Relaxed crystal structures

Cs2CoO3 (Cmcm), relaxed in HSE06:
{"group": "Cmcm", "cell": {"a": 13.034, "b": 6.944, "c": 6.01}, "sites": [["Cs", "8g", 0.1508, 0.2852, 0.25], ["Co", "4c", 0, 0.8464, 0.25], ["O", "4a", 0, 0, 0], ["O", "8g", 0.1125, 0.7123, 0.25]]}

Cs2RhO3 (Immm), relaxed in r2SCAN:
{"group": "Immm", "cell": {"a": 4.671, "b": 3.877, "c": 14.291}, "sites": [["Cs", "4i", 0, 0, 0.348], ["Rh", "2a", 0, 0, 0], ["O", "2d", 0.5, 0, 0.5], ["O", "4i", 0, 0, 0.1297]]}

Ba2TcO3 (Immm), relaxed in r2SCAN:
{"group": "Immm", "cell": {"a": 3.97, "b": 4.018, "c": 13.453}, "sites": [["Ba", "4i", 0, 0, 0.3536], ["Tc", "2a", 0, 0, 0], ["O", "2d", 0.5, 0, 0.5], ["O", "4i", 0, 0, 0.1523]]}

Cs2NiO3 (Cmcm), relaxed in HSE06:
{"group": "Cmcm", "cell": {"a": 13.409, "b": 6.748, "c": 6.013}, "sites": [["Cs", "8g", 0.1476, 0.2607, 0.25], ["Ni", "4c", 0, 0.8327, 0.25], ["O", "4a", 0, 0, 0], ["O", "8g", 0.1131, 0.7111, 0.25]]}

Cs2CuO3 (Cmcm), relaxed in r2SCAN:
{"group": "Cmcm", "cell": {"a": 13.345, "b": 6.559, "c": 6.079}, "sites": [["Cs", "8g", 0.1515, 0.2663, 0.25], ["Cu", "4c", 0, 0.8358, 0.25], ["O", "4a", 0, 0, 0], ["O", "8g", 0.1186, 0.7203, 0.25]]}

Rb2NiO3 (Cmcm), relaxed in r2SCAN:
{"group": "Cmcm", "cell": {"a": 12.572, "b": 6.433, "c": 5.81}, "sites": [["Rb", "8g", 0.149, 0.2591, 0.25], ["Ni", "4c", 0, 0.8195, 0.25], ["O", "4a", 0, 0, 0], ["O", "8g", 0.123, 0.6995, 0.25]]}

K2CoO3 (Cmcm), relaxed in r2SCAN:
{"group": "Cmcm", "cell": {"a": 11.71, "b": 6.437, "c": 5.701}, "sites": [["K", "8g", 0.1505, 0.2782, 0.25], ["Co", "4c", 0, 0.8258, 0.25], ["O", "4a", 0, 0, 0], ["O", "8g", 0.1277, 0.6863, 0.25]]}

K2CoO3 (Cmce), relaxed in r2SCAN:
{"group": "Cmce", "cell": {"a": 5.706, "b": 11.289, "c": 12.59}, "sites": [["K", "8f", 0, 0.0571, 0.1422], ["K", "8f", 0, 0.136, 0.5747], ["Co", "8f", 0, 0.2453, 0.3334], ["O", "8e", 0.25, 0.2796, 0.25], ["O", "8f", 0, 0.0932, 0.3622], ["O", "8f", 0, 0.1634, 0.9451]]}

Cs2NiO3 (Cmce), relaxed in r2SCAN:
{"group": "Cmce", "cell": {"a": 5.97, "b": 12.829, "c": 13.578}, "sites": [["Cs", "8f", 0, 0.0637, 0.1364], ["Cs", "8f", 0, 0.1363, 0.5861], ["Ni", "8f", 0, 0.2321, 0.3297], ["O", "8e", 0.25, 0.2533, 0.25], ["O", "8f", 0, 0.1, 0.3603], ["O", "8f", 0, 0.1746, 0.9223]]}

Cs2NiO3 (Cmcm), relaxed in r2SCAN:
{"group": "Cmcm", "cell": {"a": 10.918, "b": 7.661, "c": 5.505}, "sites": [["Cs", "8g", 0.1626, 0.6619, 0.25], ["Ni", "4c", 0, 0.0814, 0.25], ["O", "8e", 0.1138, 0, 0], ["O", "4c", 0, 0.3098, 0.25]]}

Cs2NiO3 (Pbcm), relaxed in r2SCAN:
{"group": "Pbcm", "cell": {"a": 11.747, "b": 10.566, "c": 4.887}, "sites": [["Cs", "4d", 0.1063, 0.0794, 0.25], ["Cs", "4d", 0.3603, 0.5883, 0.25], ["Ni", "4c", 0.8611, 0.25, 0], ["O", "4d", 0.0355, 0.8158, 0.25], ["O", "4d", 0.138, 0.6151, 0.25], ["O", "4d", 0.2483, 0.8193, 0.25]]}
